Relaxed structures: amorphous Si61Y39 oxynitride with 20% N

A learned potential made each cell by melting and quenching, and DFT then relaxed it at 0 K.

A cell of the glass, with its volume free (N13O51Si24Y15), relaxed in r2SCAN+rVV10:
103
Lattice="11.135 0 0 0 11.135 0 0 0 11.135" pbc="T T T"
O 6.598 1.927 0.055
Y 4.207 2.189 0.094
Si 9.516 3.907 0.111
N 7.867 4.345 0.286
O 8.87 9.83 0.304
O 0.472 0.438 0.398
O 2.145 3.277 0.408
O 5.722 8.971 0.391
O 3.157 9.479 0.447
Si 4.588 10.171 0.398
N 5.055 4.274 0.743
Y 1.385 8.312 0.66
N 1.165 6.013 1.215
N 4.959 0.303 1.424
O 10.455 3.722 1.42
O 4.247 6.66 1.387
Si 6.619 4.434 1.462
Y 0.851 1.953 1.808
O 11.016 9.264 1.761
Si 9.638 10.099 1.771
O 9.377 0.583 2.081
Y 7.032 1.103 2.214
Si 0.036 5.217 2.198
O 6.677 5.894 2.206
O 3.119 2.054 2.336
Y 2.954 4.609 2.349
O 7.062 3.31 2.562
Si 5.271 6.599 2.709
Si 4.079 0.787 2.767
O 9.865 5.933 2.812
O 5.756 8.083 3.149
O 3.133 10.654 3.148
O 8.915 9.554 3.163
N 0.945 4.286 3.279
O 0.735 0.556 3.618
O 5.243 1.393 3.702
N 4.434 5.677 3.826
Y 9.301 7.556 4.153
Si 1.947 10.813 4.226
Y 8.293 3.699 4.349
Y 9.776 0.461 4.406
O 7.821 1.459 4.462
O 10.315 2.72 4.593
O 1.431 9.358 4.638
Si 5.917 8.624 4.666
Si 0.54 3.655 4.766
O 5.677 10.174 4.822
O 2.389 6.939 5.016
O 1.954 2.928 5.108
O 8.364 5.804 5.137
Si 3.949 6.355 5.297
O 7.428 8.342 5.281
O 2.685 0.454 5.437
O 4.854 7.78 5.601
Si 1.38 8.058 5.593
Y 6.042 0.896 5.669
O 10.925 7.665 5.707
Si 2.814 1.954 6.015
O 0.191 4.643 6.004
O 4.388 2.338 6.213
O 7.216 3.985 6.344
O 10.157 10.627 6.29
Si 7.975 5.444 6.68
N 3.991 5.54 6.761
O 1.791 8.376 7.15
Y 7.126 8.649 7.413
O 2.115 1.941 7.483
Si 10.884 4.863 7.549
Y 5.219 3.948 7.565
O 6.986 6.391 7.597
O 6.272 10.709 7.644
O 8.955 1.398 7.735
N 9.361 5.575 7.669
Si 9.779 11.046 7.794
O 3.733 11.052 7.855
Y 3.311 7.045 8.147
Y 10.965 8.001 8.096
O 10.931 3.383 8.319
O 0.82 5.891 8.289
N 9.123 9.617 8.472
Si 3.094 1.255 8.561
Si 4.993 10.33 8.586
Si 10.025 2.101 8.82
N 5.071 8.615 8.789
N 10.924 0.632 8.884
O 4.161 2.392 9.025
O 6.85 3.772 9.089
Y 8.22 5.945 9.629
O 7.498 8.214 9.796
O 0.849 9.457 9.824
O 2.316 0.744 9.879
N 3.31 5.887 10.039
O 9.884 7.655 10.076
Si 8.971 8.998 10.059
O 4.931 10.965 10.089
Si 0.845 11.094 10.053
N 9.16 2.562 10.22
Si 5.896 8.114 10.188
Si 7.459 2.968 10.333
Y 1.335 4.88 10.373
O 10.178 5.077 10.387
O 5.91 6.496 10.462
Si 4.546 5.754 11.13

A cell of the glass, with its volume free (N13O51Si24Y15), relaxed in r2SCAN+rVV10:
103
Lattice="11.0127 0 0 0 11.0127 0 0 0 11.0127" pbc="T T T"
O 2.923 3.845 0.2
O 6.767 5.533 0.384
Y 4.416 5.639 0.537
Si 4.037 8.618 0.593
O 1.991 0.079 0.796
O 0.702 8.531 0.774
O 5.498 7.96 0.937
Si 10.127 8.484 0.936
O 10.947 1.96 1.023
O 7.103 2.675 0.993
N 7.248 10.291 1.217
N 4.51 1.449 1.257
Si 7.199 4.294 1.365
Si 9.775 5.695 1.533
Y 2.194 2.02 1.551
O 9.961 9.926 1.77
Si 5.77 2.325 1.917
N 9.244 7.341 1.977
O 3.581 9.217 2.023
N 8.694 4.513 2.1
O 5.663 4.045 2.205
Si 8.526 10.495 2.327
O 0.196 5.449 2.351
O 3.707 6.112 2.516
Y 1.325 9.95 2.557
Y 9.904 2.665 2.826
Y 5.717 9.278 2.785
O 8.934 0.775 3.207
O 6.271 1.53 3.236
O 1.767 0.852 3.337
O 1.313 3.322 3.297
O 6.704 7.261 3.255
Si 8.274 7.709 3.424
O 1.464 7.907 3.384
Si 2.779 7.005 3.486
O 8.042 9.389 3.476
Si 0.891 4.805 3.666
O 2.006 5.768 4.359
O 3.902 7.744 4.398
Y 5.417 5.968 4.521
O 5.08 10.478 4.506
Si 5.654 1.021 4.663
O 0.054 9.761 4.686
O 10.675 4.865 4.784
N 8.843 7.3 4.916
Y 2.23 1.873 5.111
O 10.248 2.351 5.117
N 4.437 2.06 5.179
Y 0.086 7.213 5.158
O 6.149 4.209 5.304
Y 9.181 0.385 5.545
O 6.958 0.857 5.622
O 2.365 10.781 5.887
Si 10.683 3.673 6.047
Y 4.014 9.229 6.01
Si 0.948 10.013 6.018
Si 5.06 3.337 6.127
O 3.835 4.524 6.326
N 1.32 3.532 6.381
O 5.437 7.298 6.399
Si 8.639 8.005 6.435
O 1.614 8.476 6.378
O 8.317 9.609 6.635
O 10.154 7.885 7.025
O 10.978 10.736 7.045
Si 2.398 4.566 7.145
N 9.716 4.11 7.34
O 8.768 1.403 7.63
N 5.561 2.705 7.607
N 1.688 6.057 7.596
O 7.784 7.246 7.61
Y 6.657 0.684 7.814
Si 6.19 6.915 7.787
O 5.087 10.11 7.77
Si 1.775 7.685 7.891
O 6.173 5.344 8.146
Si 9.121 2.861 8.338
O 3.197 8.54 8.258
O 2.662 3.864 8.65
Y 9.768 9.629 8.588
Si 6.202 3.819 8.66
O 0.722 8.34 8.908
Si 4.656 9.067 8.949
O 7.693 3.346 9.097
Y 0.03 4.862 9.168
N 5.67 7.758 9.166
O 7.69 10.15 9.414
N 10.33 2.778 9.54
O 3.569 1.583 9.782
Si 3.552 3.232 9.835
O 10.934 0.074 9.931
O 5.079 3.883 9.935
O 6.103 0.846 10.176
Y 1.688 9.797 10.228
N 4.208 9.942 10.425
O 9.344 8.469 10.543
Si 10.317 1.468 10.582
Si 7.486 0.064 10.743
Y 7.309 7.651 10.737
Si 4.558 0.676 10.779
O 8.77 1.017 10.923
O 3.185 7.456 10.918
O 10.115 5.708 10.967

A cell of the glass, with its volume free (N12O49Si23Y14), relaxed in r2SCAN+rVV10:
98
Lattice="10.7864 0 0 0 10.7864 0 0 0 10.7864" pbc="T T T"
N 3.694 6.722 0.045
Si 2.47 7.88 0.025
Si 10.264 4.067 0.272
Y 8.397 0.661 0.44
O 3.855 0.726 0.481
O 2.584 3.094 0.54
O 8.843 4.795 0.579
O 1.083 7.491 0.788
O 8.491 7.57 0.827
O 3.003 9.156 0.883
O 7.011 2.291 0.981
Si 7.039 8.316 0.99
O 7.063 9.908 1.084
O 9.852 9.907 1.196
O 1.41 0.574 1.438
Si 2.921 10.639 1.449
O 0.304 3.676 1.704
Si 1.985 3.792 1.858
N 6.071 4.607 1.943
O 2.496 5.298 2.113
O 6.374 7.487 2.246
Si 0.107 10.545 2.22
Si 6.278 2.972 2.28
Y 4.541 6.29 2.349
Y 8.108 5.908 2.385
O 4.911 2.149 2.707
O 9.915 0.944 2.86
O 3.575 10.638 2.945
Y 1.045 6.993 3.037
O 0.994 9.462 2.992
O 2.184 2.954 3.235
O 9.227 4.152 3.546
O 7.199 2.531 3.617
O 9.67 6.842 3.585
Si 4.504 0.956 3.7
O 3.109 7.678 3.71
Y 0.113 2.661 3.992
O 8.712 9.165 4.276
O 5.833 0.192 4.515
Y 8.256 0.357 4.518
Si 8.099 3.59 4.549
O 1.964 5.597 4.759
Si 9.617 7.947 4.802
O 4.503 5.816 5.025
Y 2.069 9.59 4.992
O 0.397 0.557 5.123
Y 3.321 3.719 5.086
Si 3.111 6.714 5.084
O 0.396 8.191 5.055
N 3.739 1.355 5.154
O 7.219 4.731 5.204
O 8.888 2.482 5.481
O 1.392 3.1 5.785
Si 4.97 0.553 5.966
O 8.955 7.361 6.188
N 2.788 7.79 6.303
Si 10.729 0.269 6.638
N 9.064 0.002 6.727
O 4.413 9.989 6.694
O 5.954 1.388 6.935
O 4.63 3.742 6.977
Y 6.16 5.435 6.952
O 1.136 10.016 7.154
Si 0.917 3.118 7.304
O 6.757 9.403 7.453
O 0.196 1.619 7.589
N 10.497 4.226 7.629
Y 8.806 2.412 7.781
Si 8.917 7.206 7.787
Si 5.551 2.711 7.903
Si 2.828 7.415 7.897
Si 5.213 9.264 7.958
Si 8.167 10.082 7.969
N 7 3.526 8.19
O 2.111 5.9 8.224
O 7.695 6.311 8.223
N 4.612 7.649 8.258
O 2.071 3.04 8.429
O 10.351 6.799 8.513
O 8.874 8.703 8.55
Si 0.436 5.39 8.617
Si 1.528 9.971 8.788
O 2.704 0.383 8.977
O 8.016 0.468 9.083
N 2.109 8.395 9.152
O 5.064 10.248 9.243
N 4.744 2.314 9.325
O 5.345 5.383 9.433
Si 4.194 0.776 9.676
Y 3.218 4.381 9.705
N 0.249 10.439 9.706
Si 5.024 6.955 9.802
Y 1.084 1.705 10.086
N 0.658 4.861 10.188
O 9.788 2.575 10.396
Y 6.923 4.111 10.365
O 6.218 7.824 10.426
Y 10.221 8.399 10.427

A cell of the glass, with its volume free (N12O50Si22Y16), relaxed in r2SCAN+rVV10:
100
Lattice="10.9993 0 0 0 10.9993 0 0 0 10.9993" pbc="T T T"
N 8.887 1.279 0.272
O 1.841 6.91 0.275
Y 8.432 5.186 0.617
N 6.084 5.775 0.651
Si 10.018 0.137 0.76
O 9.134 7.325 0.817
N 3.487 5.14 0.933
O 6.699 8.452 1.005
O 6.413 0.285 1.148
Si 3.252 6.862 1.053
O 2.412 1.536 1.206
O 9.127 9.837 1.247
O 10.609 5.076 1.268
O 5.792 3.392 1.484
Si 8.267 8.5 1.547
Y 1.3 4 1.716
Si 5.044 4.876 1.746
Y 4.826 9.728 1.882
O 0.055 0.574 2.04
O 0.422 8.213 2.178
N 2.481 10.034 2.176
Si 1.72 0.471 2.264
N 3.188 7.575 2.572
O 8.224 5.316 2.76
Si 1.867 8.614 2.819
Y 6.713 1.818 2.879
Y 10.104 6.526 2.856
O 8.293 8.203 3.13
N 4.849 5.255 3.383
O 4.97 0.683 3.472
O 0.008 3.037 3.468
O 8.252 0.454 3.743
O 1.79 1.007 3.834
O 1.049 5.335 3.82
O 5.598 9.273 3.959
Y 10.373 0.856 4.295
Y 6.779 5.485 4.288
Y 3.283 6.385 4.475
O 1.555 8.515 4.471
Si 0.154 4.18 4.6
Si 5.027 10.617 4.707
Y 7.872 9.61 4.801
N 7.128 3.175 4.938
O 10.143 9.744 4.924
O 10.339 7.212 5.041
N 9.588 4.742 5.243
Si 2.361 0.656 5.362
Si 0.208 8.619 5.44
O 3.532 10.54 5.359
Si 8.693 3.302 5.689
O 9.679 2.09 5.801
O 7.795 6.921 5.787
O 3.036 2.03 5.936
O 0.955 3.687 5.915
Si 9.303 6.304 5.945
O 6.117 10.874 5.866
O 1.071 0.298 6.216
O 3.324 4.626 6.188
N 4.524 6.96 6.312
Si 6.467 3.245 6.542
Si 2.382 3.363 6.535
O 5.918 4.777 6.687
Si 4.462 5.482 7.048
N 0.515 8.541 7.049
O 8.012 3.394 7.234
O 5.575 2.255 7.392
O 7.582 9.442 7.432
O 9.698 6.383 7.486
Y 6.215 7.729 7.541
Y 5.958 0.18 8.056
Si 10.668 7.56 8.122
O 2.245 3.412 8.155
O 9.267 0.181 8.282
Y 0.516 10.57 8.352
O 0.007 2.087 8.595
O 4.735 9.412 8.639
O 4.284 5.267 8.659
Si 8.603 9.758 8.708
Y 8.925 2.326 9.074
O 0.589 6.685 9.133
N 9.798 8.661 9.089
Si 1.359 2.55 9.243
O 6.666 7.28 9.533
O 2.108 1.112 9.555
O 2.123 9.172 9.552
O 6.759 1.527 9.709
Y 2.284 5.456 9.694
Si 3.685 9.217 9.887
O 7.491 10.168 9.897
O 7.883 3.988 9.968
Y 5.73 3.758 10.096
O 4.169 2.337 10.372
O 1.299 3.576 10.48
O 0.075 10.579 10.684
Si 3.227 1.161 10.776
O 3.926 10.668 10.804
Si 7.392 0.541 10.884
Y 0.215 8.299 10.906
Si 5.954 7.298 10.966
N 4.301 7.951 10.994

A cell of the glass, with its volume free (N13O51Si24Y15), relaxed in r2SCAN+rVV10:
103
Lattice="11.0716 0 0 0 11.0716 0 0 0 11.0716" pbc="T T T"
Si 10.968 10.583 0.281
O 8.304 2.491 0.372
N 6.13 7.004 0.518
Si 9.94 2.337 0.626
O 3.472 0.936 0.822
O 1.562 5.836 0.797
O 6.641 4.385 0.863
N 5.382 10.099 1.069
O 1.099 0.051 1.261
O 10.362 9.485 1.277
Y 4.288 3.287 1.413
Si 5.492 8.353 1.359
O 10.223 6.393 1.54
O 3.894 7.916 1.493
Y 8.712 7.987 1.612
O 5.957 1.843 1.686
Si 6.338 5.749 1.692
Si 2.241 0.994 1.95
Si 0.631 6.134 2.112
O 7.95 0.053 2.18
N 10.145 2.178 2.338
N 2.019 2.636 2.257
Si 6.443 10.316 2.525
O 7.619 6.104 2.625
N 4.98 5.298 2.699
N 6.662 8.667 2.654
Si 0.509 3.086 2.995
O 0.439 4.748 3.034
Si 8.952 1.115 3.148
N 1.253 7.397 3.064
Y 0.5 9.705 3.137
Si 6.138 1.791 3.326
O 2.372 0.217 3.369
Y 3.38 6.867 3.395
O 5.839 0.19 3.701
O 7.726 2.04 3.754
N 4.883 2.762 3.894
O 9.69 8.246 3.978
O 9.774 0.099 4.102
Si 4.841 4.431 4.23
Y 6.853 7.072 4.424
O 4.885 8.116 4.415
O 0.598 2.689 4.577
O 3.273 4.705 4.744
Y 2.789 1.987 4.895
Y 0.242 7.029 5.013
O 0.763 9.354 5.306
N 5.797 5.175 5.428
O 3.323 9.981 5.622
O 2.985 7.405 5.814
Si 4.125 8.583 5.758
Y 9.425 9.535 5.778
O 7.668 8.101 6.087
O 1.47 0.645 6.16
Si 1.823 10.16 6.243
Y 10.892 2.2 6.586
O 6.557 2.737 6.61
O 0.979 5.813 6.711
Si 6.237 4.268 6.764
O 10.584 7.881 6.946
O 5.213 8.762 6.93
Y 3.103 5.552 6.961
O 3.916 1.469 7.058
N 7.425 10.48 7.065
O 9.932 0.325 7.152
O 1.864 3.051 7.195
Si 6.821 8.899 7.26
O 9.277 3.232 7.534
O 7.365 5.146 7.593
Y 6.007 1.114 7.841
O 1.923 9.578 7.785
O 4.951 4.4 7.947
Si 0.103 6.655 7.853
Si 2.747 1.985 8.052
Si 8.699 10.981 8.117
Si 8.812 4.584 8.222
N 9.961 5.702 8.389
O 4.026 6.732 8.722
N 7.028 8.214 8.778
O 1.934 0.843 8.911
O 9.277 9.664 8.902
O 7.986 0.98 9.073
O 1.078 6.841 9.194
Si 1.916 10.328 9.214
O 3.38 2.791 9.322
Y 6.093 6.371 9.346
Si 4.685 3.707 9.47
Si 8.322 8.646 9.774
O 5.206 0.304 9.852
N 6.067 2.862 9.861
O 8.257 4.56 9.853
O 0.591 9.955 10.047
O 3.139 9.847 10.261
Y 10.553 5.665 10.538
Y 2.938 6.927 10.54
O 9.076 7.41 10.492
O 4.25 4.797 10.611
Si 7.31 3.561 10.718
Y 7.168 0.532 11.04
O 10.06 0.811 11.034
O 10.747 3.514 11.044
Si 4.271 10.82 11.031
O 7.874 9.541 11.063

A cell of the glass, with its volume free (N13O51Si24Y15), relaxed in r2SCAN+rVV10:
103
Lattice="11.0745 0 0 0 11.0745 0 0 0 11.0745" pbc="T T T"
Si 9.763 1.054 0.042
O 5.462 0.61 0.305
O 8.697 10.972 0.367
O 0.184 0.608 0.503
Si 8.331 3.597 0.54
Si 4.552 7.676 0.615
O 4.965 9.248 0.585
Si 1.622 8.045 0.68
O 4.971 3.236 0.75
Y 7.811 6.47 0.809
N 0.342 6.787 0.811
O 2.137 4.605 0.866
O 9.518 2.409 0.956
O 7.754 8.781 1.04
O 5.619 6.537 1.122
N 3.04 7.271 1.255
Y 0.707 2.978 1.539
O 1.323 9.409 1.538
O 7.691 4.268 1.881
Si 0.538 10.759 1.865
Si 10.787 6.4 2.441
O 1.506 0.862 2.513
O 11.067 4.771 2.492
Y 8.032 10.309 2.588
O 6.573 0.997 2.691
O 9.235 6.835 2.726
Y 5.943 3.469 2.772
N 10.255 10.54 2.774
O 2.481 3.104 2.986
Y 2.577 5.495 3.002
O 0.817 7.071 3.435
O 3.866 0.737 3.525
O 4.666 4.905 3.478
Si 2.475 1.628 3.612
Si 5.464 0.663 3.802
O 5.822 10.229 4.311
Si 10.294 10.461 4.477
O 5.951 7.62 4.604
O 8.824 9.675 4.65
O 5.652 2.058 4.696
O 10.23 1.029 4.884
Y 8.296 7.249 4.926
O 2.778 6.026 5.034
O 3.484 8.958 4.974
Si 5.112 8.914 5.1
N 1.875 1.519 5.175
O 7.221 5.112 5.203
O 0.529 9.811 5.239
O 0.54 3.616 5.331
Y 4.867 5.674 5.509
O 10.365 6.242 5.543
Y 1.392 7.63 5.489
Si 0.266 1.94 5.636
Si 10.746 4.788 6.126
Y 2.64 10.738 6.119
Si 5.716 2.219 6.348
O 9.418 3.844 6.267
Si 7.857 4.283 6.449
O 7.218 2.788 6.638
O 5.367 9.109 6.688
N 4.66 3.503 6.823
O 8.197 8.141 6.882
N 5.446 0.673 6.959
N 0.185 1.853 7.336
Y 2.189 3.151 7.257
Y 7.301 10.115 7.386
O 9.14 0.057 7.459
O 5.58 6.444 7.537
O 2.694 6.598 7.479
N 0.428 4.921 7.668
O 2.319 9.314 7.698
O 2.975 1.132 7.859
N 8.004 5.156 7.88
N 0.335 7.683 8.09
Si 10.444 0.621 8.158
Si 1.302 6.292 8.248
Y 4.156 8.086 8.218
Si 4.485 0.795 8.357
Si 4.763 3.588 8.522
Y 9.211 7.228 8.479
Si 6.643 5.858 8.627
Si 1.066 9.07 8.756
O 0.281 10.493 8.773
Y 9.785 3.753 8.899
O 3.266 3.977 9.033
N 5.143 2.098 9.273
O 4.396 10.475 9.273
O 5.722 4.655 9.355
O 9.858 1.477 9.549
O 7.222 6.923 9.689
N 6.896 9.939 9.694
O 1.757 5.984 9.804
O 9.378 8.758 9.988
O 4.416 7.21 10.106
O 1.711 8.7 10.22
Si 5.485 10.3 10.528
O 0.219 3.994 10.593
N 8.795 4.81 10.609
Si 8.178 9.513 10.697
Si 5.713 2.128 10.873
Y 3.963 5.14 10.859
O 7.301 2.476 10.955
Si 0.934 5.376 11.068
